Relaxed crystal structures

Ga2Sn2O5 (Cmmm), relaxed in r2SCAN+rVV10:
{"group": "Cmmm", "cell": {"a": 5.24, "b": 10.716, "c": 5.34}, "sites": [["Ga", "4i", 0, 0.1709, 0], ["Sn", "4j", 0, 0.3516, 0.5], ["O", "2a", 0, 0, 0], ["O", "8m", 0.25, 0.25, 0.2341]]}

Ga2Sn2O5 (P2/c), relaxed in r2SCAN+rVV10:
{"group": "P2/c", "cell": {"a": 9.497, "b": 5.048, "c": 5.336, "beta": 95.08}, "sites": [["Ga", "4g", 0.0777, 0.7486, 0.5375], ["Sn", "4g", 0.3279, 0.7544, 0.9586], ["O", "2e", 0, 0.9463, 0.25], ["O", "4g", 0.1167, 0.5973, 0.9006], ["O", "4g", 0.2663, 0.8764, 0.5864]]}

Ga2Sn2O5 (Ccc2), relaxed in r2SCAN+rVV10:
{"group": "Ccc2", "cell": {"a": 5.533, "b": 21.478, "c": 5.064}, "sites": [["Ga", "8d", 0.1775, 0.176, 0], ["Sn", "8d", 0.2949, 0.074, 0.4935], ["O", "4c", 0.25, 0.25, 0.8743], ["O", "8d", 0.3722, 0.1117, 0.8648], ["O", "8d", 0.1232, 0.1538, 0.3492]]}

Ga2Sn2O5 (P21/c), relaxed in r2SCAN+rVV10:
{"group": "P2_1/c", "cell": {"a": 35.122, "b": 5.119, "c": 5.322, "beta": 92.92}, "sites": [["Ga", "4e", 0.072, -0.0015, 0.7666], ["Ga", "4e", 0.0298, 0.5018, 0.7063], ["Ga", "4e", 0.1733, 0.4965, 0.2392], ["Ga", "4e", 0.1316, 0.0005, 0.1786], ["Sn", "4e", 0.2408, 0.5088, 0.6439], ["Sn", "4e", 0.3267, -0.0125, 0.6916], ["Sn", "4e", 0.3943, 0.4888, 0.7146], ["Sn", "4e", 0.4663, -0.0105, 0.7387], ["O", "4e", 0.0817, 0.8488, 0.1309], ["O", "4e", 0.02, 0.651, 0.3415], ["O", "4e", 0.0509, 0.1962, 0.4864], ["O", "4e", 0.184, 0.3484, 0.6025], ["O", "4e", 0.1218, 0.1523, 0.8149], ["O", "4e", 0.1524, 0.6962, 0.9594], ["O", "4e", 0.2238, 0.6291, 0.2772], ["O", "4e", 0.3573, 0.2501, 0.952], ["O", "4e", 0.3638, 0.7499, 0.9546], ["O", "4e", 0.4971, 0.25, -0.001]]}

Ga2Sn2O5 (Cccm), relaxed in r2SCAN+rVV10:
{"group": "Cccm", "cell": {"a": 5.624, "b": 33.156, "c": 5.891}, "sites": [["Ga", "8h", 0, 0.1894, 0.25], ["Ga", "8l", 0.01, 0.2811, 0], ["Sn", "8l", 0.2354, 0.8847, 0], ["Sn", "8l", 0.2492, 0.0318, 0], ["O", "4a", 0, 0, 0.25], ["O", "4b", 0, 0.5, 0.25], ["O", "8h", 0, 0.1303, 0.25], ["O", "8h", 0, 0.2488, 0.25], ["O", "8l", 0.2194, 0.1896, 0], ["O", "8l", 0.2489, 0.6833, 0]]}

Ga2Sn2O5 (Pnma), relaxed in r2SCAN+rVV10:
{"group": "Pnma", "cell": {"a": 5.807, "b": 14.102, "c": 5.828}, "sites": [["Sn", "8d", 0.4672, 0.1198, 0.0378], ["Ga", "4a", 0, 0, 0], ["Ga", "4c", 0.9978, 0.25, 0.9244], ["O", "8d", 0.3119, 0.9892, 0.1776], ["O", "8d", 0.0191, 0.1335, 0.0767], ["O", "4c", 0.7278, 0.25, 0.7804]]}

Ga2Sn2O5 (C2/c), relaxed in r2SCAN+rVV10:
{"group": "C2/c", "cell": {"a": 19.947, "b": 5.027, "c": 5.352, "beta": 112.25}, "sites": [["Ga", "8f", 0.0399, 0.749, 0.5821], ["Sn", "8f", 0.1684, 0.753, 0.1429], ["O", "4e", 0, 0.9463, 0.25], ["O", "8f", 0.0599, 0.5967, 0.9662], ["O", "8f", 0.1365, 0.8799, 0.739]]}

Ga2Sn2O5 (Pbcn), relaxed in r2SCAN+rVV10:
{"group": "Pbcn", "cell": {"a": 18.584, "b": 5.035, "c": 5.334}, "sites": [["Ga", "8d", 0.0396, 0.7487, 0.5256], ["Sn", "8d", 0.1674, 0.7539, 0.9055], ["O", "4c", 0, 0.9462, 0.25], ["O", "8d", 0.0596, 0.597, 0.8816], ["O", "8d", 0.1355, 0.879, 0.5456]]}

Ga2Sn2O5 (C2), relaxed in r2SCAN+rVV10:
{"group": "C2", "cell": {"a": 10.62, "b": 4.988, "c": 5.195, "beta": 102.94}, "sites": [["Sn", "4c", 0.366, 0.03, 1.0588], ["Ga", "4c", 0.1512, 0.0497, 0.4178], ["O", "2b", 0, -0.0217, 0.5], ["O", "4c", 0.1763, 0.9142, 0.0968], ["O", "4c", 0.2928, -0.1062, 0.6525]]}

Ga2Sn2O5 (C2/m), relaxed in r2SCAN+rVV10:
{"group": "C2/m", "cell": {"a": 10.627, "b": 3.957, "c": 6.945, "beta": 109.28}, "sites": [["Ga", "4i", 0.1778, 0, 0.0711], ["Sn", "4i", 0.3874, 0, 0.6381], ["O", "2a", 0, 0, 0], ["O", "4i", 0.2152, 0, 0.3633], ["O", "4i", 0.2841, 0, 0.9008]]}

Ga2Sn2O5 (Pbcn), relaxed in r2SCAN:
{"group": "Pbcn", "cell": {"a": 18.928, "b": 5.059, "c": 5.371}, "sites": [["Ga", "8d", 0.0386, 0.7485, 0.5252], ["Sn", "8d", 0.1641, 0.756, 0.904], ["O", "4c", 0, 0.946, 0.25], ["O", "8d", 0.0584, 0.5967, 0.8818], ["O", "8d", 0.1328, 0.879, 0.5461]]}

Ga2Sn2O5 (P21/c), relaxed in r2SCAN:
{"group": "P2_1/c", "cell": {"a": 35.971, "b": 5.138, "c": 5.344, "beta": 92.68}, "sites": [["Ga", "4e", 0.0702, -0.0016, 0.7639], ["Ga", "4e", 0.0291, 0.5019, 0.7053], ["Ga", "4e", 0.1692, 0.4962, 0.2329], ["Ga", "4e", 0.1286, 0.0005, 0.1739], ["Sn", "4e", 0.2351, 0.51, 0.6357], ["Sn", "4e", 0.3254, -0.0102, 0.6949], ["Sn", "4e", 0.3914, 0.4906, 0.7159], ["Sn", "4e", 0.4671, -0.0089, 0.7396], ["O", "4e", 0.0798, 0.849, 0.1281], ["O", "4e", 0.0196, 0.6508, 0.3406], ["O", "4e", 0.0497, 0.1958, 0.4845], ["O", "4e", 0.1797, 0.3484, 0.5961], ["O", "4e", 0.119, 0.152, 0.8103], ["O", "4e", 0.1489, 0.6958, 0.954], ["O", "4e", 0.2186, 0.628, 0.2697], ["O", "4e", 0.3558, 0.2501, 0.9546], ["O", "4e", 0.3611, 0.7499, 0.9565], ["O", "4e", 0.4976, 0.25, -0.0008]]}

Ga2Sn2O5 (P21), relaxed in r2SCAN+rVV10:
{"group": "P2_1", "cell": {"a": 5.332, "b": 5.016, "c": 18.766, "beta": 93.77}, "sites": [["Ga", "2a", 0.0267, -0.0043, 0.1359], ["Ga", "2a", 0.0431, -0.0028, 0.944], ["Ga", "2a", 0.457, -0.0015, 0.056], ["Ga", "2a", 0.4736, 0, 0.8641], ["Sn", "2a", 0.0375, 0.4865, 0.5689], ["Sn", "2a", 0.0644, 0.9947, 0.7375], ["Sn", "2a", 0.4355, 0.001, 0.2626], ["Sn", "2a", 0.494, 0.9818, 0.5696], ["O", "2a", 0.0678, 0.1256, 0.2311], ["O", "2a", 0.0952, 0.845, 0.0379], ["O", "2a", 0.1123, 0.1495, 0.8445], ["O", "2a", 0.128, 0.1048, 0.5319], ["O", "2a", 0.2419, 0.3014, 0.0959], ["O", "2a", 0.2581, 0.6941, 0.904], ["O", "2a", 0.3843, 0.6039, 0.5296], ["O", "2a", 0.3875, 0.8461, 0.1556], ["O", "2a", 0.405, 0.1507, 0.9621], ["O", "2a", 0.433, 0.87, 0.7691]]}
